Relaxed structures from a DFT study of these cases:
- the reaction La(py)* + pyridine(g) → La(py)2* (py = pyridine) at a top La atom (originally bonded to 9 F) on LaF3(0001)
- the reaction La(py)2* + 3 F* → La vacancy + LaF3(py)2(g) (py = pyridine) at a top La atom (originally bonded to 9 F) on LaF3(0001)
- the reaction La* + 3 F* → La vacancy + LaF3(g) at a top La atom (originally bonded to 9 F) on LaF3(0001)
- the reaction La* + 3 F* + 2 pyridine(g) → La vacancy + LaF3(py)2(g) (py = pyridine) at a top La atom (originally bonded to 9 F) on LaF3(0001)
- the etch reaction LaF3(s) + 2 pyridine(g) → LaF3(py)2(g) (py = pyridine) of bulk LaF3 (P-3c1)
- a top La atom (originally bonded to 9 F) carrying 1 py (py = pyridine) on LaF3(0001)
- a top La atom (originally bonded to 9 F) carrying 2 py (py = pyridine) on LaF3(0001)

They can include metastable forms and reference structures, such as a clean host or a free molecule. Learned potentials proposed many of the starting structures, and made any amorphous part.

A slab (C10F81H10La27N2), relaxed in r2SCAN+rVV10 with the first 24 atoms held:
130
Lattice="12.3864 0 0 6.1932 10.727 0 0 0 30" pbc="T T F"
F 9.851 0.834 6.003
F 6.738 0.966 6.004
F 1.99 1.778 6.003
F 3.66 4.408 6.004
F 12.938 4.535 6
F 8.18 5.353 6.004
F 9.845 7.982 6
F 6.738 8.114 6.003
F 14.376 8.937 6
F 10.323 3.577 6.57
F 16.513 7.152 6.57
F 10.322 10.725 6.57
F 0 0 7.025
F 6.193 3.575 7.03
F 12.386 7.151 7.018
La 8.314 2.275 7.205
La 4.007 2.389 7.205
La 12.455 2.486 7.204
La 14.505 5.848 7.205
La 10.198 5.968 7.205
La 6.259 6.062 7.205
La 8.312 9.424 7.204
La 16.392 9.543 7.204
La 12.455 9.638 7.205
F 2.071 3.581 8.034
F 8.258 7.15 8.033
F 14.451 10.723 8.034
F 2.292 0.922 8.419
F 5.843 1.127 8.42
F 10.443 1.522 8.403
F 8.5 4.488 8.407
F 12.032 4.704 8.409
F 4.251 5.098 8.405
F 14.671 8.078 8.405
F 5.844 8.292 8.38
F 10.448 8.666 8.387
F 8.074 2.18 9.599
F 12.65 2.303 9.589
F 4.066 2.643 9.636
F 14.228 5.796 9.605
F 6.467 5.899 9.583
F 10.27 6.224 9.593
F 8.062 9.339 9.595
F 16.465 9.794 9.613
F 12.621 9.429 9.651
F 4.112 0.006 10.272
F 4.128 7.151 10.27
F 10.329 3.574 10.363
La 10.285 1.218 10.811
La 12.375 4.748 10.849
La 4.102 4.817 10.841
La 8.303 4.774 10.818
La 6.157 8.315 10.778
La 10.31 8.389 10.802
La 2.113 1.205 10.877
La 6.127 1.185 10.872
La 14.498 8.299 10.862
F 6.204 3.59 10.993
F 12.378 7.169 11.117
F 6.188 10.716 11.057
F 2.071 3.582 11.244
F 8.254 7.169 11.228
F 14.422 10.705 11.26
F 8.486 2.507 12.038
F 12.178 2.511 12.014
F 10.311 5.694 12.031
F 5.919 6.177 12.008
F 8.586 9.701 12.04
F 4.082 1.946 12.144
F 14.772 6.101 12.071
F 16.517 9.161 12.075
F 11.934 9.802 12.137
F 10.427 0.862 13.239
F 4.559 4.331 13.15
F 7.996 4.88 13.232
F 6.426 8.497 13.228
F 12.568 5.038 13.25
F 10.277 8.101 13.273
F 14.093 8.514 13.25
F 1.649 1.063 13.367
F 6.388 1.43 13.354
F 10.336 3.541 13.566
F 16.455 7.102 13.805
F 3.976 0.164 14.142
La 8.42 2.427 14.433
La 12.261 2.371 14.388
La 10.362 5.815 14.427
La 6.091 5.988 14.388
La 8.307 9.459 14.374
F 2.104 3.496 14.507
La 16.516 9.391 14.48
La 12.244 9.613 14.491
La 4.328 2.507 14.746
La 14.429 6.016 14.712
F 8.267 0.019 14.807
F 8.252 7.086 14.838
F 12.293 7.218 14.963
F 6.43 3.611 15.05
F 6.242 10.656 15.071
F 4.217 5.038 15.509
F 11.839 4.352 15.609
F 10.332 1.719 15.675
F 8.936 4.423 15.675
F 5.721 7.989 15.676
F 14.947 8.215 15.721
F 10.231 8.851 15.727
F 5.789 0.807 15.832
N 2.494 1.614 16.661
H 13.745 3.352 16.784
F 14.152 5.438 16.776
H 9.764 10.585 16.833
C 2.664 0.372 17.137
C 1.429 2.31 17.096
H 6.548 1.836 17.539
N 4.927 3.095 17.478
H 3.346 4.431 17.623
C 12.847 1.757 17.925
C 7.935 10.472 17.966
C 5.996 2.582 18.097
C 4.197 4.003 18.142
H 11.991 2.358 18.207
C 0.604 0.443 18.347
H 8.113 9.454 18.291
H 18.43 10.701 18.969
C 6.382 2.951 19.378
C 4.507 4.421 19.429
H 7.262 2.505 19.823
H 3.879 5.159 19.911
C 5.622 3.889 20.06
H 5.894 4.199 21.062

A slab (C10F81H10La27N2), relaxed in r2SCAN+rVV10 with the first 24 atoms held:
130
Lattice="12.3864 0 0 6.1932 10.727 0 0 0 30" pbc="T T F"
F 9.851 0.834 6.003
F 6.738 0.966 6.004
F 1.99 1.778 6.003
F 3.66 4.408 6.004
F 12.938 4.535 6
F 8.18 5.353 6.004
F 9.845 7.982 6
F 6.738 8.114 6.003
F 14.376 8.937 6
F 10.323 3.577 6.57
F 16.513 7.152 6.57
F 10.322 10.725 6.57
F 0 0 7.025
F 6.193 3.575 7.03
F 12.386 7.151 7.018
La 8.314 2.275 7.205
La 4.007 2.389 7.205
La 12.455 2.486 7.204
La 14.505 5.848 7.205
La 10.198 5.968 7.205
La 6.259 6.062 7.205
La 8.312 9.424 7.204
La 16.392 9.543 7.204
La 12.455 9.638 7.205
F 2.073 3.58 8.035
F 8.258 7.151 8.026
F 14.448 10.72 8.039
F 2.275 0.926 8.419
F 5.845 1.132 8.407
F 10.449 1.512 8.394
F 8.496 4.494 8.413
F 12.037 4.713 8.399
F 4.26 5.093 8.398
F 14.657 8.082 8.401
F 5.847 8.291 8.381
F 10.453 8.662 8.387
F 8.08 2.189 9.609
F 12.643 2.317 9.589
F 4.063 2.636 9.637
F 14.246 5.787 9.591
F 6.47 5.919 9.592
F 10.265 6.22 9.623
F 8.072 9.326 9.611
F 16.47 9.783 9.602
F 12.604 9.437 9.666
F 4.103 0.022 10.247
F 10.34 3.565 10.329
F 16.507 7.152 10.284
La 10.3 1.213 10.81
La 12.363 4.74 10.822
La 4.126 4.806 10.801
La 8.321 4.763 10.847
La 6.162 8.305 10.776
La 14.49 8.333 10.839
La 10.347 8.422 10.83
La 2.106 1.217 10.87
La 6.128 1.169 10.872
F 6.201 3.605 10.955
F 6.219 10.707 11.029
F 12.384 7.149 11.07
F 2.088 3.596 11.223
F 14.425 10.711 11.216
F 8.265 7.175 11.266
F 12.237 2.541 12.022
F 5.903 6.148 12.013
F 14.764 6.066 12.025
F 8.617 2.488 12.076
F 10.317 5.593 12.091
F 16.478 9.211 12.066
F 8.648 9.763 12.073
F 4.024 1.94 12.162
F 11.921 9.901 12.21
F 6.313 1.942 13.147
F 10.721 0.818 13.16
F 4.303 4.453 13.245
F 10.293 8.012 13.226
F 13.915 8.235 13.176
F 6.43 8.558 13.217
F 7.919 4.79 13.257
F 12.604 4.967 13.261
F 1.817 1.159 13.475
F 10.325 3.515 13.721
F 16.471 7.227 13.685
F 14.519 10.717 14.31
La 12.272 2.361 14.404
La 6.029 6.041 14.39
La 14.499 6.069 14.391
La 8.396 9.4 14.374
F 4.15 0.062 14.452
La 8.262 2.467 14.498
La 10.354 5.815 14.509
La 16.617 9.517 14.477
La 4.322 2.436 14.657
F 8.175 7.025 14.727
F 2.116 3.575 14.75
La 12.431 9.46 14.83
F 6.253 3.807 15.136
F 12.393 6.994 15.088
F 6.361 10.65 15.091
F 6.307 1.206 15.498
F 10.273 1.476 15.581
F 4.02 5.407 15.644
F 14.87 8.25 15.557
F 11.904 4.304 15.715
F 8.904 4.438 15.746
F 5.705 8.025 15.69
F 10.123 8.425 15.676
N 2.515 1.31 16.678
H 13.717 2.996 16.814
H 9.841 10.306 16.852
F 12.442 9.6 16.964
C 1.44 1.964 17.139
C 2.729 0.074 17.153
N 4.807 2.784 17.463
H 5.736 0.934 17.573
H 3.926 4.639 17.575
C 12.885 1.392 17.984
C 8.03 10.146 17.994
C 5.375 1.78 18.147
C 4.362 3.838 18.159
H 12.018 1.967 18.284
H 8.248 9.134 18.312
C 0.685 0.08 18.397
H 6.149 10.316 19.03
C 5.508 1.792 19.529
C 4.458 3.931 19.54
H 5.973 0.948 20.022
H 4.08 4.811 20.045
C 5.04 2.886 20.242
H 5.129 2.925 21.322

A slab (C10F81H10La27N2), relaxed in r2SCAN+rVV10 with the first 24 atoms held:
130
Lattice="12.3864 0 0 6.1932 10.727 0 0 0 30" pbc="T T F"
F 9.851 0.834 6.003
F 6.738 0.966 6.004
F 1.99 1.778 6.003
F 3.66 4.408 6.004
F 12.938 4.535 6
F 8.18 5.353 6.004
F 9.845 7.982 6
F 6.738 8.114 6.003
F 14.376 8.937 6
F 10.323 3.577 6.57
F 16.513 7.152 6.57
F 10.322 10.725 6.57
F 0 0 7.025
F 6.193 3.575 7.03
F 12.386 7.151 7.018
La 8.314 2.275 7.205
La 4.007 2.389 7.205
La 12.455 2.486 7.204
La 14.505 5.848 7.205
La 10.198 5.968 7.205
La 6.259 6.062 7.205
La 8.312 9.424 7.204
La 16.392 9.543 7.204
La 12.455 9.638 7.205
F 2.071 3.584 8.037
F 8.256 7.15 8.036
F 14.447 10.721 8.048
F 2.291 0.942 8.418
F 5.846 1.12 8.399
F 10.439 1.527 8.396
F 8.511 4.509 8.413
F 12.036 4.691 8.405
F 4.239 5.091 8.407
F 14.672 8.083 8.384
F 5.853 8.278 8.365
F 10.427 8.668 8.412
F 8.069 2.231 9.595
F 12.635 2.307 9.599
F 4.075 2.629 9.639
F 14.213 5.821 9.607
F 6.438 5.878 9.59
F 10.336 6.221 9.628
F 8.044 9.397 9.617
F 12.587 9.383 9.639
F 16.511 9.777 9.584
F 4.117 0.006 10.274
F 16.506 7.143 10.269
F 10.327 3.581 10.376
La 6.145 1.177 10.841
La 10.307 1.209 10.806
La 12.353 4.75 10.841
La 4.137 4.801 10.819
La 8.305 4.773 10.837
La 6.148 8.319 10.754
La 14.484 8.316 10.806
La 2.106 1.192 10.872
La 10.359 8.408 10.874
F 0.02 0.003 11.024
F 6.189 3.591 10.961
F 8.265 7.191 11.085
F 14.423 10.697 11.1
F 2.084 3.593 11.204
F 12.392 7.147 11.16
F 12.209 2.581 12.041
F 5.9 6.19 12.038
F 16.405 9.23 12.038
F 8.612 2.386 12.073
F 10.262 5.689 12.129
F 14.818 6.063 12.051
F 8.702 9.735 12.132
F 4.017 1.941 12.158
F 12.014 9.894 12.165
F 7.645 4.499 13.121
F 6.324 8.879 13.092
F 10.746 0.848 13.172
F 6.277 1.791 13.162
F 14.02 8.221 13.169
F 4.269 4.444 13.313
F 12.633 4.951 13.303
F 10.564 8.136 13.403
F 1.832 1.238 13.522
F 10.237 3.603 13.767
F 8.162 6.997 13.8
F 4.211 7.241 13.767
F 8.386 0.014 14.219
La 12.23 2.442 14.421
La 6.125 5.905 14.423
La 14.575 6.088 14.415
La 8.248 9.303 14.441
La 16.669 9.538 14.419
La 8.201 2.476 14.474
F 10.286 10.645 14.511
La 4.222 2.296 14.632
La 10.354 5.933 14.562
La 12.501 9.496 14.662
F 2.126 3.611 14.887
F 0.1 0.012 15.142
F 12.468 7.034 15.109
F 6.117 3.667 15.172
F 6.345 1.109 15.514
F 6.217 8.064 15.52
F 10.206 1.609 15.592
F 8.512 4.779 15.552
F 14.927 8.339 15.563
F 4.068 5.567 15.741
F 11.795 4.33 15.776
F 9.479 7.854 15.821
N 2.481 1.148 16.666
F 11.879 9.423 16.73
H 9.8 10.129 16.797
H 13.725 2.856 16.856
C 8.899 10.637 17.138
C 1.448 1.825 17.184
N 4.714 2.647 17.433
H 3.941 4.552 17.526
H 5.537 0.751 17.552
C 8.055 10.01 18.047
C 12.948 1.282 18.103
C 5.244 1.626 18.122
C 4.345 3.738 18.116
H 8.277 8.996 18.353
H 12.114 1.875 18.456
C 6.951 10.701 18.525
H 6.263 10.236 19.221
C 5.415 1.658 19.499
C 4.483 3.851 19.493
H 5.844 0.8 19.999
H 4.168 4.76 19.99
C 5.027 2.79 20.201
H 5.147 2.845 21.276

A molecule (C10F3H10LaN2), relaxed in r2SCAN+rVV10:
26
C10F3H10LaN2
La 0.052 0.586 -1.519
F 0.122 1.363 -3.519
F -1.242 -1.159 -1.277
F 1.288 1.681 -0.085
N -1.848 1.616 0.067
C -3.051 1.037 0.152
C -4.04 1.499 1.006
C -3.769 2.6 1.805
C -2.517 3.195 1.729
C -1.583 2.67 0.849
H -3.197 0.164 -0.477
H -4.999 0.999 1.043
H -4.52 2.985 2.485
H -2.26 4.047 2.344
H -0.581 3.076 0.766
N 1.877 -1.286 -0.922
C 1.598 -2.585 -1.082
C 2.489 -3.587 -0.729
C 3.713 -3.227 -0.182
C 4 -1.881 -0.002
C 3.053 -0.942 -0.383
H 0.616 -2.807 -1.489
H 2.221 -4.625 -0.875
H 4.43 -3.985 0.106
H 4.937 -1.558 0.431
H 3.211 0.122 -0.242

A molecule (C10F3H10LaN2), relaxed in r2SCAN+rVV10:
26
C10F3H10LaN2
La 0.002 -0.126 -0.117
F 0.55 -1.2 -1.922
F -2.061 -0.217 0.527
F 1.576 0.753 1.082
N -0.213 1.927 -1.907
C 0.042 1.607 -3.184
C -0.015 2.538 -4.21
C -0.346 3.85 -3.905
C -0.609 4.186 -2.584
C -0.531 3.194 -1.621
H 0.298 0.567 -3.362
H 0.199 2.233 -5.226
H -0.398 4.601 -4.684
H -0.871 5.197 -2.301
H -0.728 3.418 -0.578
N 0.195 -1.95 1.867
C 1.328 -2.078 2.567
C 1.451 -2.955 3.633
C 0.354 -3.725 3.992
C -0.828 -3.586 3.277
C -0.865 -2.685 2.224
H 2.145 -1.432 2.261
H 2.387 -3.024 4.172
H 0.416 -4.419 4.821
H -1.71 -4.157 3.53
H -1.769 -2.516 1.649
